Relaxed structures from a DFT study of Cl2 adsorbed on bare Al(111)

They can include metastable forms and reference structures, such as a clean host or a free molecule. Learned potentials proposed many of the starting structures, and made any amorphous part.

A slab (Al64Cl2), relaxed in r2SCAN+rVV10 with the first 32 atoms held:
66
Lattice="11.281 0 0 -5.6405 9.7697 0 0 0 24" pbc="T T F"
Al 0 1.628 5
Al 2.82 1.628 5
Al 5.641 1.628 5
Al 8.461 1.628 5
Al -1.41 4.071 5
Al 1.41 4.071 5
Al 4.23 4.071 5
Al 7.051 4.071 5
Al -2.82 6.513 5
Al 0 6.513 5
Al 2.82 6.513 5
Al 5.641 6.513 5
Al -4.23 8.956 5
Al -1.41 8.956 5
Al 1.41 8.956 5
Al 4.23 8.956 5
Al 1.41 0.814 7.303
Al 4.23 0.814 7.303
Al 7.051 0.814 7.303
Al 9.871 0.814 7.303
Al 0 3.257 7.303
Al 2.82 3.257 7.303
Al 5.641 3.257 7.303
Al 8.461 3.257 7.303
Al -1.41 5.699 7.303
Al 1.41 5.699 7.303
Al 4.23 5.699 7.303
Al 7.051 5.699 7.303
Al -2.82 8.141 7.303
Al 0 8.141 7.303
Al 2.82 8.141 7.303
Al 5.641 8.141 7.303
Al 2.802 0.014 9.602
Al 11.265 0.008 9.612
Al 1.399 2.447 9.617
Al 4.21 2.449 9.609
Al 9.863 2.447 9.608
Al 7.039 2.453 9.593
Al -2.828 4.922 9.625
Al 0 4.888 9.601
Al 2.804 4.894 9.612
Al 5.617 4.893 9.595
Al -4.219 7.324 9.632
Al -1.445 7.321 9.613
Al 4.222 7.334 9.603
Al 1.4 7.359 9.627
Al 0.014 9.759 9.633
Al 2.791 9.756 9.63
Al -0.013 1.638 11.943
Al 2.797 1.644 11.942
Al 8.444 1.647 11.895
Al 5.619 1.652 11.899
Al -1.415 4.071 11.903
Al 1.399 4.075 11.938
Al 4.206 4.08 11.934
Al 7.02 4.079 11.885
Al -0.02 6.51 11.877
Al 2.811 6.515 11.914
Al 5.611 6.515 11.899
Al -4.253 8.978 11.913
Al -1.446 8.968 11.876
Al 4.223 8.961 11.914
Al -2.838 6.52 12.282
Al 1.394 8.962 12.275
Cl -2.849 6.491 14.462
Cl 1.363 8.996 14.455

A slab (Al64Cl2), relaxed in r2SCAN+rVV10 with the first 32 atoms held:
66
Lattice="11.281 0 0 -5.6405 9.7697 0 0 0 24" pbc="T T F"
Al 0 1.628 5
Al 2.82 1.628 5
Al 5.641 1.628 5
Al 8.461 1.628 5
Al -1.41 4.071 5
Al 1.41 4.071 5
Al 4.23 4.071 5
Al 7.051 4.071 5
Al -2.82 6.513 5
Al 0 6.513 5
Al 2.82 6.513 5
Al 5.641 6.513 5
Al -4.23 8.956 5
Al -1.41 8.956 5
Al 1.41 8.956 5
Al 4.23 8.956 5
Al 1.41 0.814 7.303
Al 4.23 0.814 7.303
Al 7.051 0.814 7.303
Al 9.871 0.814 7.303
Al 0 3.257 7.303
Al 2.82 3.257 7.303
Al 5.641 3.257 7.303
Al 8.461 3.257 7.303
Al -1.41 5.699 7.303
Al 1.41 5.699 7.303
Al 4.23 5.699 7.303
Al 7.051 5.699 7.303
Al -2.82 8.141 7.303
Al 0 8.141 7.303
Al 2.82 8.141 7.303
Al 5.641 8.141 7.303
Al 2.809 0.004 9.617
Al 5.62 0.006 9.61
Al 8.449 0.01 9.593
Al 11.274 0.004 9.608
Al 1.41 2.447 9.601
Al -1.418 2.48 9.624
Al 4.214 2.452 9.612
Al 7.027 2.451 9.595
Al -2.809 4.882 9.632
Al -0.035 4.879 9.614
Al 2.81 4.917 9.627
Al 5.632 4.891 9.601
Al -1.428 7.342 9.602
Al 1.424 7.316 9.634
Al 4.201 7.314 9.63
Al 7.035 7.335 9.613
Al -0.005 1.63 11.903
Al 2.81 1.633 11.937
Al 5.617 1.638 11.934
Al 8.43 1.636 11.885
Al 1.39 4.068 11.879
Al 4.222 4.072 11.913
Al 7.022 4.072 11.898
Al -2.841 6.536 11.914
Al -0.035 6.526 11.879
Al 5.634 6.518 11.912
Al -4.242 8.964 11.943
Al -1.433 8.971 11.942
Al 1.389 8.979 11.9
Al 4.215 8.974 11.894
Al -1.428 4.077 12.291
Al 2.805 6.52 12.28
Cl -1.449 4.049 14.47
Cl 2.79 6.551 14.459

A slab (Al64Cl2), relaxed in r2SCAN+rVV10 with the first 32 atoms held:
66
Lattice="11.281 0 0 -5.6405 9.7697 0 0 0 24" pbc="T T F"
Al 0 1.628 5
Al 2.82 1.628 5
Al 5.641 1.628 5
Al 8.461 1.628 5
Al -1.41 4.071 5
Al 1.41 4.071 5
Al 4.23 4.071 5
Al 7.051 4.071 5
Al -2.82 6.513 5
Al 0 6.513 5
Al 2.82 6.513 5
Al 5.641 6.513 5
Al -4.23 8.956 5
Al -1.41 8.956 5
Al 1.41 8.956 5
Al 4.23 8.956 5
Al 1.41 0.814 7.303
Al 4.23 0.814 7.303
Al 7.051 0.814 7.303
Al 9.871 0.814 7.303
Al 0 3.257 7.303
Al 2.82 3.257 7.303
Al 5.641 3.257 7.303
Al 8.461 3.257 7.303
Al -1.41 5.699 7.303
Al 1.41 5.699 7.303
Al 4.23 5.699 7.303
Al 7.051 5.699 7.303
Al -2.82 8.141 7.303
Al 0 8.141 7.303
Al 2.82 8.141 7.303
Al 5.641 8.141 7.303
Al 8.443 0 9.613
Al 11.269 0.007 9.61
Al 1.39 2.446 9.596
Al 7.042 2.447 9.606
Al 9.862 2.445 9.609
Al 4.213 2.451 9.584
Al -0.013 4.928 9.636
Al 2.81 4.89 9.588
Al 5.629 4.897 9.603
Al 8.451 4.899 9.603
Al 1.379 7.316 9.627
Al 4.217 7.338 9.606
Al 7.037 7.338 9.601
Al -2.807 9.757 9.641
Al -0.037 9.761 9.624
Al -1.391 7.349 9.672
Al -0.021 1.631 11.939
Al 8.442 1.629 11.936
Al 2.794 1.659 11.881
Al 5.627 1.66 11.879
Al -1.442 4.059 11.896
Al 1.408 4.059 11.885
Al 4.218 4.083 11.913
Al 7.033 4.083 11.923
Al -2.846 6.518 11.904
Al 2.829 6.512 11.887
Al 5.623 6.519 11.927
Al -4.276 8.961 11.9
Al 1.381 8.959 11.908
Al 4.21 8.961 11.937
Al -0.001 6.5 12.28
Al -1.435 8.987 12.271
Cl 0.183 6.167 14.433
Cl -1.651 9.331 14.422

A slab (Al64Cl2), relaxed in r2SCAN+rVV10 with the first 32 atoms held:
66
Lattice="11.281 0 0 -5.6405 9.7697 0 0 0 24" pbc="T T F"
Al 0 1.628 5
Al 2.82 1.628 5
Al 5.641 1.628 5
Al 8.461 1.628 5
Al -1.41 4.071 5
Al 1.41 4.071 5
Al 4.23 4.071 5
Al 7.051 4.071 5
Al -2.82 6.513 5
Al 0 6.513 5
Al 2.82 6.513 5
Al 5.641 6.513 5
Al -4.23 8.956 5
Al -1.41 8.956 5
Al 1.41 8.956 5
Al 4.23 8.956 5
Al 1.41 0.814 7.303
Al 4.23 0.814 7.303
Al 7.051 0.814 7.303
Al 9.871 0.814 7.303
Al 0 3.257 7.303
Al 2.82 3.257 7.303
Al 5.641 3.257 7.303
Al 8.461 3.257 7.303
Al -1.41 5.699 7.303
Al 1.41 5.699 7.303
Al 4.23 5.699 7.303
Al 7.051 5.699 7.303
Al -2.82 8.141 7.303
Al 0 8.141 7.303
Al 2.82 8.141 7.303
Al 5.641 8.141 7.303
Al 2.802 0.009 9.615
Al 5.619 0.012 9.592
Al 8.454 0.03 9.632
Al 11.279 0.001 9.608
Al 7.062 2.436 9.636
Al 9.841 2.433 9.632
Al 1.395 2.451 9.614
Al 4.213 2.453 9.615
Al -0.007 4.915 9.632
Al 2.818 4.886 9.608
Al 5.622 4.895 9.615
Al 8.44 4.897 9.592
Al -1.399 7.321 9.636
Al 1.381 7.318 9.632
Al 4.216 7.336 9.614
Al 7.033 7.338 9.615
Al -0.004 1.63 11.917
Al 2.801 1.639 11.944
Al 5.605 1.639 11.909
Al -1.443 4.089 11.877
Al 1.407 4.072 11.917
Al 4.213 4.08 11.941
Al 7.024 4.096 11.909
Al -2.856 6.523 11.91
Al 2.816 6.515 11.917
Al 5.622 6.524 11.944
Al -4.248 8.965 11.942
Al -1.437 8.98 11.91
Al 1.378 8.974 11.878
Al 4.227 8.958 11.917
Al 8.443 1.638 12.295
Al -0.018 6.522 12.295
Cl 8.427 1.653 14.473
Cl -0.032 6.524 14.473

A slab (Al64Cl2), relaxed in rev-vdW-DF2 with the first 32 atoms held:
66
Lattice="11.4311 0 0 -5.7155 9.8996 0 0 0 24.3192" pbc="T T F"
Al 0 1.65 5.066
Al 2.857 1.65 5.066
Al 5.716 1.65 5.066
Al 8.573 1.65 5.066
Al -1.429 4.125 5.066
Al 1.429 4.125 5.066
Al 4.286 4.125 5.066
Al 7.145 4.125 5.066
Al -2.857 6.6 5.066
Al 0 6.6 5.066
Al 2.857 6.6 5.066
Al 5.716 6.6 5.066
Al -4.286 9.075 5.066
Al -1.429 9.075 5.066
Al 1.429 9.075 5.066
Al 4.286 9.075 5.066
Al 1.429 0.825 7.4
Al 4.286 0.825 7.4
Al 7.145 0.825 7.4
Al 10.002 0.825 7.4
Al 0 3.3 7.4
Al 2.858 3.3 7.4
Al 5.716 3.3 7.4
Al 8.573 3.3 7.4
Al -1.429 5.775 7.4
Al 1.429 5.775 7.4
Al 4.286 5.775 7.4
Al 7.145 5.775 7.4
Al -2.857 8.249 7.4
Al 0 8.249 7.4
Al 2.858 8.249 7.4
Al 5.716 8.249 7.4
Al 2.855 0 9.739
Al 5.713 0.002 9.725
Al 1.427 2.476 9.741
Al 4.285 2.477 9.738
Al 2.872 4.942 9.738
Al 5.713 4.95 9.739
Al 8.571 4.952 9.726
Al -4.288 7.427 9.739
Al 4.285 7.426 9.741
Al -5.701 9.891 9.738
Al 8.582 0.025 9.759
Al 7.173 2.459 9.751
Al 9.985 2.455 9.759
Al 0.009 4.975 9.759
Al -1.401 7.409 9.752
Al 1.411 7.405 9.759
Al 0.017 1.636 12.088
Al 2.874 1.64 12.1
Al 5.728 1.64 12.071
Al -1.429 4.125 12.052
Al 1.45 4.117 12.088
Al 4.304 4.115 12.098
Al 7.159 4.119 12.072
Al -2.845 6.59 12.072
Al 2.875 6.585 12.088
Al 5.732 6.59 12.1
Al -4.27 9.065 12.099
Al -1.414 9.069 12.072
Al 1.429 9.075 12.052
Al 4.308 9.067 12.088
Al 8.59 1.64 12.529
Al 0.017 6.59 12.529
Cl 8.578 1.647 14.714
Cl 0.005 6.598 14.713

A slab (Al64Cl2), relaxed in vdW-DF2 with the first 32 atoms held:
66
Lattice="11.5698 0 0 -5.7849 10.0198 0 0 0 24.6144" pbc="T T F"
Al 0 1.67 5.128
Al 2.892 1.67 5.128
Al 5.785 1.67 5.128
Al 8.678 1.67 5.128
Al -1.446 4.175 5.128
Al 1.446 4.175 5.128
Al 4.338 4.175 5.128
Al 7.231 4.175 5.128
Al -2.892 6.68 5.128
Al 0 6.68 5.128
Al 2.892 6.68 5.128
Al 5.785 6.68 5.128
Al -4.338 9.185 5.128
Al -1.446 9.185 5.128
Al 1.446 9.185 5.128
Al 4.338 9.185 5.128
Al 1.446 0.835 7.49
Al 4.338 0.835 7.49
Al 7.231 0.835 7.49
Al 10.124 0.835 7.49
Al 0 3.34 7.49
Al 2.892 3.34 7.49
Al 5.785 3.34 7.49
Al 8.678 3.34 7.49
Al -1.446 5.845 7.49
Al 1.446 5.845 7.49
Al 4.338 5.845 7.49
Al 7.231 5.845 7.49
Al -2.892 8.349 7.49
Al 0 8.349 7.49
Al 2.892 8.349 7.49
Al 5.785 8.349 7.49
Al 8.695 0.018 9.856
Al 1.463 2.496 9.856
Al 4.353 2.5 9.861
Al 7.263 2.486 9.857
Al 10.117 2.481 9.855
Al -2.873 4.998 9.886
Al 0.017 5.028 9.855
Al 2.918 4.996 9.867
Al 5.796 5 9.861
Al -4.324 7.51 9.862
Al -1.414 7.496 9.857
Al 1.44 7.49 9.856
Al 4.356 7.506 9.856
Al -5.759 10.005 9.867
Al -2.881 10.009 9.861
Al 0.02 10.008 9.886
Al 0.016 1.645 12.246
Al -1.405 4.147 12.243
Al 4.387 4.148 12.248
Al 1.475 4.173 12.246
Al 2.907 6.655 12.246
Al -4.288 9.157 12.249
Al 1.489 9.158 12.245
Al 4.369 9.184 12.246
Al 2.944 1.642 12.264
Al 5.871 1.641 12.268
Al 7.297 4.115 12.268
Al -2.807 6.65 12.268
Al 5.835 6.653 12.265
Al -1.378 9.123 12.268
Al 8.727 1.638 13.097
Al 0.049 6.647 13.097
Cl 8.77 1.619 15.281
Cl 0.087 6.619 15.281

A slab (Al64Cl2), relaxed in RPBE with the first 32 atoms held:
66
Lattice="11.4942 0 0 -5.7471 9.9543 0 0 0 24.4536" pbc="T T F"
Al 0 1.659 5.095
Al 2.873 1.659 5.095
Al 5.748 1.659 5.095
Al 8.621 1.659 5.095
Al -1.437 4.148 5.095
Al 1.437 4.148 5.095
Al 4.31 4.148 5.095
Al 7.184 4.148 5.095
Al -2.873 6.636 5.095
Al 0 6.636 5.095
Al 2.873 6.636 5.095
Al 5.748 6.636 5.095
Al -4.31 9.125 5.095
Al -1.437 9.125 5.095
Al 1.437 9.125 5.095
Al 4.31 9.125 5.095
Al 1.437 0.829 7.441
Al 4.31 0.829 7.441
Al 7.184 0.829 7.441
Al 10.058 0.829 7.441
Al 0 3.319 7.441
Al 2.873 3.319 7.441
Al 5.748 3.319 7.441
Al 8.621 3.319 7.441
Al -1.437 5.807 7.441
Al 1.437 5.807 7.441
Al 4.31 5.807 7.441
Al 7.184 5.807 7.441
Al -2.873 8.295 7.441
Al 0 8.295 7.441
Al 2.873 8.295 7.441
Al 5.748 8.295 7.441
Al 2.869 0.001 9.781
Al 5.744 0.002 9.777
Al 8.626 0.027 9.81
Al 1.431 2.492 9.783
Al 4.307 2.492 9.781
Al 7.212 2.473 9.803
Al 10.037 2.47 9.81
Al 0.005 5.004 9.81
Al 2.883 4.972 9.783
Al 5.743 4.978 9.781
Al 8.618 4.979 9.777
Al -1.409 7.45 9.803
Al 1.416 7.448 9.81
Al -4.313 7.469 9.781
Al 4.305 7.469 9.783
Al -5.738 9.949 9.783
Al 0.011 1.649 12.133
Al 2.885 1.653 12.137
Al 5.758 1.652 12.123
Al -1.44 4.15 12.11
Al 1.451 4.144 12.133
Al 4.323 4.141 12.133
Al 7.195 4.142 12.123
Al -2.863 6.629 12.123
Al 2.884 6.626 12.133
Al 5.758 6.63 12.137
Al -4.298 9.118 12.133
Al -1.426 9.119 12.123
Al 1.433 9.127 12.109
Al 4.325 9.121 12.133
Al 8.632 1.653 12.658
Al 0.011 6.63 12.657
Cl 8.633 1.651 14.854
Cl 0.013 6.63 14.854
